Relaxed structures from a DFT study of the aqueous oxidation of the Si-H bond of Si(OSiH3)3-H (a cluster model of silicon's native oxide) by H2O2 with HCl; 3 further explicit waters, its parts already together

They can include metastable forms and fragments. Learned potentials proposed many of the starting structures.

The reactants' complex (1 Cl, 19 H, 8 O and 4 Si atoms, singlet), relaxed in B3LYP-D4 in a continuum of water:
32
pbc="F F F"
Si -2.752 -2.42 1.144
O -1.914 -1.129 1.739
Si -0.735 -0.034 1.828
O 0.694 -0.684 1.349
Si 2.268 -0.815 1.893
O -1.067 1.216 0.821
Si -2.428 1.891 0.125
H -0.606 0.454 3.204
O -0.928 -1.549 -1.43
O 0.396 -2.002 -1.096
Cl -0.808 0.946 -3.203
O 2.738 -0.728 -1.876
O 1.833 1.642 -2.086
O 1.34 2.59 0.234
H -3.622 -1.982 0.031
H -1.813 -3.471 0.695
H -3.589 -2.941 2.25
H 2.271 -0.714 3.37
H 2.765 -2.135 1.454
H 3.08 0.269 1.302
H -3.126 0.887 -0.701
H -1.976 3.045 -0.675
H -3.327 2.347 1.214
H -0.775 -0.733 -1.984
H 0.521 -1.624 -0.195
H 3.134 -1.041 -2.705
H 1.905 -1.242 -1.767
H 1.196 3.549 0.217
H 0.917 1.464 -2.496
H 1.664 2.037 -1.148
H 0.475 2.199 0.48
H 2.266 0.709 -1.985

The products' complex (1 Cl, 19 H, 8 O and 4 Si atoms, singlet), relaxed in B3LYP-D4 in a continuum of water:
32
pbc="F F F"
Si 1.033 2.821 3.011
O 0.213 2.29 1.682
Si -0.485 1.124 0.815
O -2.092 1.198 0.925
Si -3.577 0.954 0.244
O -0.055 1.33 -0.753
Si 1.008 2.254 -1.638
H 1.709 -0.74 0.742
O 0.068 -0.317 1.353
O 1.527 -2.289 -1.725
Cl -1.834 -2.547 0.492
O -0.738 -1.141 -2.132
O 0.551 -4.321 -0.487
O 2.525 -1.024 0.267
H 1.648 1.669 3.711
H 0.087 3.515 3.914
H 2.082 3.762 2.558
H -3.426 0.4 -1.12
H -4.349 0.025 1.098
H -4.271 2.262 0.178
H 0.581 3.672 -1.608
H 2.37 2.125 -1.068
H 0.976 1.732 -3.02
H -0.499 -1.11 1.146
H 1.205 -3.158 -1.284
H -1.234 -1.592 -1.409
H 0.658 -1.789 -1.957
H -0.625 -0.226 -1.809
H -0.266 -3.883 -0.142
H 0.237 -5.04 -1.058
H 1.978 -1.751 -0.971
H 2.995 -0.205 0.046

An intermediate (1 Cl, 19 H, 8 O and 4 Si atoms, singlet), relaxed in B3LYP-D4 in a continuum of water:
32
pbc="F F F"
Si 0.361 0.044 -3.603
O 0.68 -0.074 -1.986
Si -0.223 -0.646 -0.696
O -1.228 0.571 -0.062
Si -2.859 0.778 -0.38
O -1.468 -1.311 -1.689
Si -2.231 -2.718 -2.006
H -0.043 -1.884 0.101
O 1.217 -0.152 0.386
O 1.92 1.078 0.049
Cl 0.163 2.231 3.981
O 3.814 -0.542 3.477
O 0.035 2.515 1.045
O 1.317 -0.32 2.894
H 1.519 0.747 -4.206
H 0.229 -1.293 -4.225
H -0.868 0.834 -3.854
H -3.253 1.935 0.459
H -3.638 -0.411 0.03
H -3.106 1.102 -1.801
H -2.092 -3.67 -0.872
H -3.673 -2.449 -2.233
H -1.67 -3.356 -3.226
H 1.254 -0.24 1.853
H 1.879 1.04 -0.934
H 4.33 0.217 3.158
H 3.985 -0.578 4.432
H 0.944 0.526 3.298
H 0.927 2.178 0.698
H -0.585 1.781 0.696
H 2.307 -0.384 3.148
H 0.056 2.452 2.066
